Relaxed structures: Fm-3m VH2(110) on Pbcn FeAl3Si2(001)

6 cells of VH2(110) on 2 of FeAl3Si2(001), with [1-10] along [110]; the film is strained by +1.7% and −4.1% in the plane and +0.5% along its normal. The learned potential PET-MAD placed the film on the substrate, for up to three pairs of terminations. DFT then relaxed up to 6 Å on each side of the interface, with the rest of the substrate held and the rest of the film rigid, and the same atoms of each slab alone.

The interface (36 Al, 12 Fe, 84 H, 24 Si and 42 V atoms), relaxed in r2SCAN+rVV10:
198
Lattice="6.0116 6.0138 0 -6.0116 6.0138 0 0 0 36" pbc="T T F"
Al -0.895 2.239 6.546
Al -0.895 8.252 6.546
Al -2.114 5.245 6.551
Al 3.898 5.245 6.551
Si 0.932 4.057 6.823
Si -3.937 7.062 6.815
Si 2.075 7.062 6.815
Si 0.932 10.071 6.823
Fe 0.033 0.107 7.593
Fe -3.033 3.115 7.593
Fe 2.979 3.115 7.593
Fe 0.033 6.121 7.593
Si -1.007 4.059 8.479
Si -1.998 7.072 8.48
Si 4.014 7.072 8.48
Si -1.007 10.073 8.479
Al 0.799 2.217 8.671
Al -3.803 5.23 8.673
Al 2.209 5.23 8.673
Al 0.799 8.231 8.671
Al 0 5.995 9.915
Al -3.009 9.007 9.915
Al 3.003 9.007 9.915
Al 0 12.009 9.915
Al -0.843 3.808 11.192
Al -2.163 6.815 11.192
Al 3.848 6.815 11.192
Al -0.843 9.822 11.192
Si 0.983 1.973 11.36
Si -3.989 4.98 11.36
Si 2.023 4.98 11.36
Si 0.983 7.987 11.36
Fe 0 5.945 12.256
Fe -3.006 8.952 12.256
Fe 3.006 8.952 12.256
Fe 0 11.959 12.256
Si -0.983 1.973 13.152
Si -2.023 4.98 13.152
Si 3.989 4.98 13.152
Si -0.983 7.987 13.152
Al 0.843 3.808 13.32
Al -3.848 6.815 13.32
Al 2.163 6.815 13.32
Al 0.843 9.822 13.32
Al -2.979 3.033 14.574
Al 3.021 3.021 14.632
Al 0.009 6.026 14.637
Al 5.99 6.012 14.571
Al -0.822 2.224 15.837
Al 3.839 5.249 15.92
Al -2.163 5.276 15.904
Si -3.974 7.066 16.017
Al -0.905 8.172 15.995
Si 0.979 10.052 16.007
Si 1.016 4.096 16.139
Si 2.038 7.075 16.074
Fe -0.021 0.116 16.85
Fe -2.971 3.122 16.852
Fe 3.039 3.131 17.015
Fe -0.02 6.116 17.017
Si -0.957 3.988 17.799
Si 3.966 7.144 17.834
Si -0.833 10.114 17.804
Al -3.939 5.272 17.906
Al 0.907 2.194 17.971
Al 0.916 8.253 18.015
Al 2.116 5.325 18.137
Si -2.065 7.133 18.119
Al -2.961 3.215 19.216
Al 5.902 6.115 19.215
Al 3.098 3.21 19.356
Al -0.149 5.906 19.354
H 0.206 7.833 20.284
V -0.392 2.82 20.355
H 1.397 3.067 20.425
H 3.395 4.902 20.413
H 1.702 6.535 20.397
V 3.507 6.716 20.387
H -1.345 9.357 20.446
V 0.415 9.627 20.36
V -3.473 5.725 20.47
H -1.676 5.851 20.529
H -3.289 7.525 20.479
H -0.751 1.041 20.591
H -2.166 2.453 20.595
H -3.813 3.974 20.602
H -0.085 4.538 20.591
H -5.234 5.404 20.584
V -1.537 7.594 20.676
V 1.697 4.838 20.773
H 0.226 1.997 21.943
H 1.211 8.99 21.937
V -0.001 0.2 22.019
V 2.006 2.173 22.033
V -2.997 3.205 22.027
H -1.204 3.406 21.97
V 4.035 4.192 22.02
H -2.788 4.973 22.004
H 4.237 5.994 21.962
H -4.237 6.411 21.991
V 1.01 7.214 21.992
H 2.8 7.442 21.961
H -0.204 10.426 21.953
V -1.001 5.178 22.09
H 0.758 5.463 22.147
H -0.743 6.944 22.118
H -2.235 8.429 22.098
H 2.285 3.92 22.154
H -0.733 0.918 23.491
H -2.268 2.459 23.492
V -0.496 2.684 23.474
H 1.276 2.915 23.51
H -3.742 3.921 23.496
H -0.256 4.449 23.535
H 3.298 4.925 23.507
H -5.287 5.462 23.489
V -3.515 5.694 23.495
H -1.743 5.928 23.532
H 1.727 6.489 23.499
V 3.503 6.699 23.473
H -3.281 7.471 23.511
V -1.5 7.7 23.543
H 0.282 7.927 23.496
H -1.27 9.475 23.507
V 0.501 9.701 23.465
V 1.51 4.694 23.558
V 0.011 0.191 24.989
H 0.242 1.963 24.99
V 2.015 2.196 24.989
V -2.994 3.198 24.989
H -1.224 3.431 24.989
H 2.246 3.967 24.99
V 4.019 4.2 24.989
H -2.763 4.97 24.99
V -0.991 5.203 24.989
H 0.779 5.436 24.989
H 4.25 5.972 24.99
H -4.23 6.438 24.989
H -0.76 6.974 24.99
V 1.013 7.207 24.989
H 2.783 7.44 24.989
H -2.226 8.443 24.989
H 1.244 8.979 24.99
H -0.222 10.447 24.989
V -0.504 2.684 26.443
V 1.5 4.689 26.443
V -3.51 5.691 26.443
V 3.503 6.694 26.443
V -1.506 7.696 26.443
V 0.498 9.7 26.443
H -0.712 0.901 26.472
H -2.286 2.475 26.474
H 1.292 2.906 26.472
H -3.718 3.908 26.472
H -0.282 4.479 26.474
H 3.296 4.91 26.472
H -5.292 5.482 26.474
H -1.714 5.912 26.472
H 1.722 6.484 26.474
H -3.288 7.486 26.474
H 0.29 7.917 26.472
H -1.284 9.491 26.474
H 0.293 1.91 27.875
H -1.277 3.482 27.875
H 2.297 3.914 27.875
H -2.712 4.917 27.875
H 0.727 5.486 27.875
H 4.301 5.919 27.875
H -4.283 6.489 27.875
H -0.709 6.921 27.875
H 2.731 7.491 27.875
H -2.279 8.493 27.875
H 1.295 8.926 27.875
H -0.275 10.498 27.875
V 0.022 0.204 28.034
V 2.026 2.208 28.034
V -2.983 3.211 28.034
V 4.03 4.213 28.034
V -0.98 5.215 28.034
V 1.024 7.22 28.034
V -0.694 2.493 29.123
V 1.31 4.497 29.123
V -3.699 5.5 29.123
V 3.314 6.502 29.123
V -1.696 7.504 29.123
V 0.308 9.509 29.123
H 1.114 2.776 29.568
H -0.409 4.297 29.573
H 3.118 4.781 29.568
H -1.892 5.783 29.568
H 1.595 6.302 29.573
H 5.122 6.786 29.568
H -3.415 7.304 29.573
H 0.112 7.788 29.568
H 3.599 8.306 29.573
H -1.411 9.309 29.573
H 2.116 9.793 29.568
H 0.593 11.313 29.573

The strained slab of Fm-3m VH2(110) alone (84 H and 42 V atoms), relaxed in r2SCAN+rVV10:
126
Lattice="6.0116 6.0138 0 -6.0116 6.0138 0 0 0 22.4" pbc="T T F"
H -3.743 3.923 6.518
H -5.272 5.451 6.519
H -1.741 5.928 6.521
H -3.268 7.455 6.522
H 0.265 7.933 6.52
H -1.263 9.46 6.522
H -0.774 0.921 6.679
H -2.261 2.407 6.679
H 1.23 2.926 6.679
H -0.257 4.412 6.678
H 3.234 4.93 6.678
H 1.747 6.417 6.678
V -3.509 5.686 6.86
V -1.503 7.692 6.86
V 0.501 9.697 6.86
V -0.516 2.666 7.185
V 1.488 4.671 7.184
V 3.491 6.675 7.184
V 0.043 0.109 8.167
V 2.046 2.115 8.167
V -3.073 3.226 8.166
V 4.05 4.119 8.166
H -2.807 4.966 8.237
V -1.068 5.229 8.166
H -4.228 6.388 8.237
H -0.803 6.97 8.236
V 0.936 7.234 8.166
H -2.225 8.393 8.237
H 1.2 8.975 8.236
H -0.221 10.397 8.236
H 0.341 1.814 8.37
H -1.368 3.524 8.37
H 2.345 3.819 8.369
H 0.637 5.528 8.369
H 4.349 5.824 8.369
H 2.641 7.533 8.369
H -0.707 0.853 9.717
H -2.329 2.475 9.717
V -0.517 2.665 9.697
H 1.296 2.858 9.718
H -3.746 3.897 9.713
H -0.325 4.479 9.717
V 1.487 4.67 9.696
H 3.3 4.862 9.717
H -5.297 5.448 9.713
V -3.521 5.674 9.739
H -1.742 5.902 9.713
H 1.679 6.484 9.717
V 3.491 6.675 9.697
H -3.293 7.453 9.713
V -1.518 7.678 9.738
H 0.262 7.906 9.713
H -1.29 9.457 9.713
V 0.486 9.682 9.738
V -0.007 0.168 11.22
H 0.224 1.939 11.221
V 1.997 2.173 11.22
V -3.013 3.175 11.22
H -1.243 3.408 11.221
H 2.228 3.944 11.221
V 4.001 4.177 11.22
H -2.782 4.946 11.221
V -1.009 5.179 11.22
H 0.761 5.412 11.221
H 4.232 5.949 11.221
H -4.249 6.415 11.221
H -0.778 6.951 11.221
V 0.995 7.184 11.22
H 2.765 7.417 11.221
H -2.245 8.419 11.221
H 1.226 8.956 11.221
H -0.241 10.424 11.221
H -0.731 0.878 12.703
H -2.305 2.451 12.705
V -0.523 2.661 12.674
H 1.273 2.882 12.703
H -3.736 3.885 12.703
H -0.301 4.456 12.705
V 1.481 4.666 12.674
H 3.277 4.887 12.703
H -5.311 5.458 12.705
V -3.529 5.668 12.674
H -1.732 5.889 12.703
H 1.703 6.461 12.705
V 3.485 6.67 12.674
H -3.307 7.463 12.705
V -1.525 7.673 12.674
H 0.271 7.894 12.703
H -1.303 9.467 12.705
V 0.479 9.677 12.674
H 0.275 1.886 14.106
H -1.296 3.458 14.106
H 2.279 3.891 14.106
H -2.731 4.893 14.106
H 0.708 5.463 14.106
H 4.283 5.896 14.106
H -4.301 6.465 14.106
H -0.727 6.898 14.106
H 2.712 7.468 14.106
H -2.298 8.47 14.106
H 1.277 8.902 14.106
H -0.294 10.475 14.106
V 0.004 0.18 14.266
V 2.008 2.185 14.266
V -3.002 3.187 14.266
V 4.011 4.19 14.266
V -0.998 5.192 14.266
V 1.006 7.197 14.266
V -0.712 2.469 15.354
V 1.292 4.474 15.354
V -3.718 5.476 15.354
V 3.296 6.478 15.354
V -1.714 7.481 15.354
V 0.29 9.485 15.354
H 1.095 2.753 15.799
H -0.427 4.274 15.805
H 3.099 4.758 15.799
H -1.911 5.76 15.799
H 1.576 6.278 15.805
H 5.103 6.762 15.799
H -3.433 7.281 15.805
H 0.093 7.765 15.799
H 3.58 8.283 15.805
H -1.429 9.285 15.805
H 2.097 9.769 15.799
H 0.575 11.29 15.805

The interface (36 Al, 12 Fe, 84 H, 24 Si and 42 V atoms), relaxed in r2SCAN+rVV10:
198
Lattice="6.0116 6.0138 0 -6.0116 6.0138 0 0 0 38.4" pbc="T T F"
Al 2.578 3.066 7.399
Al -5.552 6.054 7.392
Al 0.459 6.054 7.392
Al 2.578 9.08 7.399
Al -0.92 2.245 8.662
Al -2.084 5.256 8.667
Al 3.928 5.256 8.667
Al -0.92 8.259 8.662
Si 0.903 4.074 9.056
Si -3.901 7.087 9.053
Si 2.11 7.087 9.053
Si 0.903 10.088 9.056
Fe 0.028 0.127 9.838
Fe -3.026 3.136 9.845
Fe 2.985 3.136 9.845
Fe 0.028 6.141 9.838
Si -1.04 4.097 10.702
Si -1.962 7.111 10.703
Si 4.05 7.111 10.703
Si -1.04 10.111 10.702
Al 0.774 2.235 10.908
Al -3.777 5.25 10.908
Al 2.235 5.25 10.908
Al 0.774 8.248 10.908
Al 2.981 2.996 12.172
Al -5.992 5.997 12.169
Al 0.02 5.997 12.169
Al 2.981 9.01 12.172
Al -0.843 3.808 13.447
Al -2.163 6.815 13.447
Al 3.848 6.815 13.447
Al -0.843 9.822 13.447
Si 0.983 1.973 13.615
Si -3.989 4.98 13.615
Si 2.023 4.98 13.615
Si 0.983 7.987 13.615
Fe 0 5.945 14.511
Fe -3.006 8.952 14.511
Fe 3.006 8.952 14.511
Fe 0 11.959 14.511
Si -0.983 1.973 15.407
Si -2.023 4.98 15.407
Si 3.989 4.98 15.407
Si -0.983 7.987 15.407
Al 0.838 3.821 15.585
Al -3.854 6.83 15.598
Al 2.146 6.809 15.59
Al 0.814 9.818 15.563
Al 5.983 6.004 16.837
Al 2.981 9.026 16.82
Al 2.998 3.027 16.875
Al -0.023 6.03 16.883
Al -0.825 2.257 18.038
Al -2.288 5.312 18.048
Al 3.742 5.312 18.086
Al -0.854 8.248 18.16
Si 0.948 4.062 18.311
Si -4.079 7.131 18.311
Si 1.946 7.094 18.307
Si 0.928 10.072 18.267
Fe -0.105 0.153 19.134
Fe -3.068 3.165 19.096
Fe 2.975 3.126 19.239
Fe -0.093 6.132 19.255
Si -1.147 4.071 19.892
Si -0.977 10.248 19.932
Si -2.098 7.14 20.015
Si 3.962 7.233 19.981
Al 2.059 5.146 20.223
Al -3.939 5.235 20.208
Al 0.727 2.216 20.292
Al 0.932 8.306 20.274
H 0.676 1.35 22.023
H 1.279 4.766 22.001
H 4.457 5.296 22.03
H -3.95 5.736 22.05
H -1.724 7.684 22.004
V 3.353 8.577 21.962
V 0.229 11.571 22.022
H -0.846 2.761 22.055
H 2.609 3.3 22.096
H -2.349 4.389 22.05
V -0.512 4.56 22.115
H -0.411 6.357 22.105
H 3.154 6.779 22.076
V -3.485 7.532 22.056
H 1.542 8.33 22.066
V -1.613 9.499 22.107
H 0.165 9.779 22.101
V 1.359 6.533 22.192
H 4.098 7.848 23.527
H 2.635 9.284 23.545
H 1.07 10.882 23.522
V -0.125 2.047 23.557
H 1.661 2.248 23.553
H 0.128 3.805 23.595
V 1.894 4.03 23.627
H 3.66 4.278 23.582
V -3.147 5.033 23.576
H -1.368 5.261 23.579
H 2.116 5.806 23.624
V 3.881 6.06 23.589
H 5.644 6.302 23.554
H -2.897 6.793 23.578
V -1.127 7.038 23.634
H 0.63 7.326 23.64
H -0.897 8.813 23.606
V 0.866 9.103 23.621
H 0.594 1.326 25.047
H -0.862 2.767 25.045
H -3.878 5.779 25.05
V -3.643 7.55 25.042
V 3.373 8.567 25.048
H 2.605 3.307 25.082
H -2.412 4.328 25.056
V -0.639 4.541 25.063
H 1.136 4.786 25.074
H 4.602 5.328 25.066
H -0.4 6.313 25.091
V 1.37 6.558 25.083
H 3.147 6.801 25.063
H -1.875 7.795 25.074
H 1.605 8.336 25.071
V -1.639 9.567 25.068
H 0.129 9.815 25.08
V 0.361 11.583 25.052
V -0.127 2.057 26.546
H 1.643 2.29 26.546
H 0.104 3.829 26.546
V 1.876 4.062 26.546
H 3.647 4.294 26.546
V -3.133 5.064 26.546
H -1.363 5.297 26.546
H 2.107 5.833 26.546
V 3.88 6.066 26.546
H 5.651 6.299 26.546
H -2.902 6.835 26.546
V -1.129 7.069 26.546
H 0.641 7.301 26.546
H 4.111 7.838 26.546
H -0.898 8.84 26.546
V 0.874 9.073 26.546
H 2.645 9.306 26.546
H 1.106 10.845 26.546
H 0.581 1.334 28.03
H -0.851 2.767 28.029
H 2.585 3.338 28.03
H -2.425 4.341 28.03
V -0.643 4.55 27.999
H 1.153 4.771 28.029
H 4.588 5.343 28.03
H -3.857 5.774 28.029
H -0.421 6.345 28.03
V 1.361 6.555 27.999
H 3.157 6.776 28.029
V -3.649 7.557 27.999
H -1.853 7.778 28.029
H 1.583 8.35 28.03
V 3.365 8.559 27.999
V -1.645 9.562 27.999
H 0.151 9.783 28.029
V 0.359 11.566 27.999
H 1.59 2.341 29.431
H 0.155 3.776 29.431
H 3.594 4.345 29.431
H -1.416 5.348 29.431
H 2.159 5.78 29.431
H 5.598 6.35 29.431
H -2.851 6.782 29.431
H 0.588 7.352 29.431
H 4.162 7.785 29.431
H -0.847 8.787 29.431
H 2.592 9.357 29.431
H 1.157 10.792 29.431
V -0.117 2.07 29.591
V 1.887 4.074 29.591
V -3.122 5.076 29.591
V 3.891 6.079 29.591
V -1.118 7.081 29.591
V 0.886 9.086 29.591
V -0.832 4.358 30.68
V 1.172 6.363 30.68
V -3.838 7.365 30.68
V 3.175 8.367 30.68
V -1.834 9.37 30.68
V 0.17 11.374 30.68
H 0.454 1.151 31.13
H -1.029 2.638 31.124
H 2.458 3.156 31.13
H -2.552 4.158 31.13
H 0.975 4.642 31.124
H 4.462 5.161 31.13
H -4.035 5.644 31.124
H -0.548 6.163 31.13
H 2.979 6.647 31.124
H -2.031 7.649 31.124
H 1.456 8.168 31.13
H -0.027 9.654 31.124

The interface (36 Al, 12 Fe, 84 H, 24 Si and 42 V atoms), relaxed in r2SCAN+rVV10:
198
Lattice="6.0116 6.0138 0 -6.0116 6.0138 0 0 0 38.4" pbc="T T F"
Al 2.734 3.013 7.179
Al 2.734 9.027 7.179
Al -0.86 2.199 8.4
Al -2.071 5.255 8.42
Al 3.941 5.255 8.42
Al -0.86 8.213 8.4
Si 0.917 4.112 8.721
Si -3.983 7.021 8.67
Si 2.029 7.021 8.67
Si 0.917 10.126 8.721
Fe 0.021 0.113 9.521
Fe 0.021 6.127 9.521
Fe -3.004 3.127 9.591
Fe 3.007 3.127 9.591
Si -1.008 4.065 10.4
Si -2.005 7.1 10.38
Si 4.006 7.1 10.38
Si -1.008 10.079 10.4
Al 0.827 2.229 10.567
Al -3.785 5.239 10.605
Al 2.227 5.239 10.605
Al 0.827 8.243 10.567
Al 0.003 6.006 11.848
Al 0.003 12.02 11.848
Al 2.987 2.997 11.879
Al 2.987 9.011 11.879
Al -0.843 3.808 13.142
Al -2.163 6.815 13.142
Al 3.848 6.815 13.142
Al -0.843 9.822 13.142
Si 0.983 1.973 13.31
Si -3.989 4.98 13.31
Si 2.023 4.98 13.31
Si 0.983 7.987 13.31
Fe 0 5.945 14.206
Fe -3.006 8.952 14.206
Fe 3.006 8.952 14.206
Fe 0 11.959 14.206
Si -0.983 1.973 15.102
Si -2.023 4.98 15.102
Si 3.989 4.98 15.102
Si -0.983 7.987 15.102
Al 0.843 3.808 15.27
Al -3.848 6.815 15.27
Al 2.163 6.815 15.27
Al 0.843 9.822 15.27
Al 5.978 6.03 16.527
Al -2.966 9.026 16.521
Al -2.989 3.018 16.573
Al -0.005 6.006 16.602
Al 3.774 5.257 17.798
Al -0.808 2.273 17.87
Al -2.159 5.216 17.934
Si -3.984 7.084 17.944
Al -0.847 8.238 17.893
Si 1.013 4.073 18.047
Si 1 10.067 18.003
Si 2.01 7.113 18.101
Fe -0.039 0.109 18.767
Fe 3.035 3.135 18.776
Fe -2.973 3.135 18.904
Fe -0.059 6.151 18.944
Si -0.928 10.214 19.691
Si 4.057 7.004 19.765
Si -2.136 7.089 19.795
Si -0.827 4.134 19.892
Al 0.962 2.044 19.958
Al -4.066 5.302 19.977
Al 1.942 5.354 20.081
Al 0.851 8.252 20.062
Al 3.207 3.252 21.068
Al -2.752 3.006 21.183
H -3.118 5.081 21.997
H 0.798 1.195 22.132
H 5.395 5.769 22.145
H -0.278 8.102 22.13
H 1.44 9.697 22.135
H 0.443 4.795 22.239
V 3.554 6.008 22.179
H 1.756 6.243 22.222
H -1.572 6.729 22.216
V -3.345 6.856 22.158
V -0.354 9.94 22.16
V 0.568 3.027 22.31
H -1.209 3.149 22.31
V -1.334 4.937 22.323
H 2.307 2.61 22.436
H 3.91 4.245 22.386
H 3.2 7.718 22.433
V 1.405 8.02 22.641
V 0.111 0.422 23.704
V -3.854 4.433 23.68
H -4.119 6.205 23.689
H 4.355 6.655 23.733
H -2.685 7.638 23.732
H -1.086 9.233 23.725
H 0.36 10.69 23.693
H -0.074 2.191 23.763
V -1.845 2.42 23.834
V 3.149 3.419 23.82
H 1.377 3.626 23.799
H -2.082 4.213 23.785
H 2.928 5.212 23.751
V 1.154 5.377 23.812
H -0.609 5.676 23.803
V -0.913 7.444 23.776
H 2.408 8.713 23.907
H 0.809 7.086 23.963
H 0.856 1.123 25.223
H -3.151 5.135 25.22
H 5.439 5.706 25.222
V -3.377 6.909 25.231
H 1.435 9.74 25.235
V -0.346 9.941 25.228
H 2.412 2.667 25.273
V 0.645 2.901 25.277
H -1.124 3.157 25.285
H 3.895 4.153 25.267
H 0.412 4.681 25.28
V -1.36 4.927 25.251
V 3.66 5.917 25.258
H 1.888 6.145 25.281
H -1.6 6.699 25.262
H 3.417 7.685 25.285
V 1.641 7.931 25.306
H -0.153 8.168 25.272
V 0.133 0.42 26.747
H -0.098 2.191 26.747
V -1.871 2.424 26.747
V 3.139 3.427 26.747
H 1.369 3.659 26.747
H -2.102 4.196 26.747
V -3.874 4.429 26.747
H 2.908 5.198 26.747
V 1.135 5.431 26.747
H -0.635 5.664 26.747
H -4.106 6.2 26.747
H 4.375 6.666 26.747
H 0.904 7.203 26.747
V -0.869 7.436 26.747
H -2.639 7.669 26.747
H 2.371 8.671 26.747
H -1.1 9.207 26.747
H 0.367 10.675 26.747
H 0.857 1.129 28.23
H 2.431 2.703 28.231
V 0.649 2.913 28.2
H -1.147 3.134 28.23
H 3.862 4.136 28.23
H 0.427 4.708 28.231
V -1.355 4.917 28.2
H -3.151 5.139 28.23
H 5.437 5.71 28.231
V 3.655 5.92 28.2
H 1.859 6.141 28.23
H -1.577 6.712 28.231
V -3.359 6.922 28.2
H 3.433 7.715 28.231
V 1.651 7.924 28.2
H -0.145 8.145 28.23
H 1.429 9.719 28.231
V -0.353 9.929 28.2
H -0.149 2.138 29.633
H 1.422 3.71 29.632
H -2.153 4.143 29.633
H 2.857 5.145 29.633
H -0.582 5.715 29.632
H -4.157 6.147 29.633
H 4.428 6.717 29.632
H 0.853 7.15 29.633
H -2.586 7.719 29.632
H 2.424 8.722 29.632
H -1.151 9.154 29.633
H 0.42 10.726 29.632
V 0.122 0.432 29.792
V -1.882 2.437 29.792
V 3.128 3.439 29.792
V -3.885 4.441 29.792
V 1.124 5.444 29.792
V -0.88 7.448 29.792
V 0.838 2.721 30.881
V -1.166 4.726 30.881
V 3.844 5.728 30.881
V -3.17 6.73 30.881
V 1.84 7.732 30.881
V -0.164 9.737 30.881
H -0.969 3.005 31.325
H 0.554 4.526 31.331
H -2.973 5.009 31.325
H 2.037 6.012 31.325
H -1.45 6.53 31.331
H -4.977 7.014 31.325
H 3.559 7.532 31.331
H 0.033 8.016 31.325
H -3.454 8.535 31.331
H 1.555 9.537 31.331
H -1.971 10.021 31.325
H -0.448 11.542 31.331
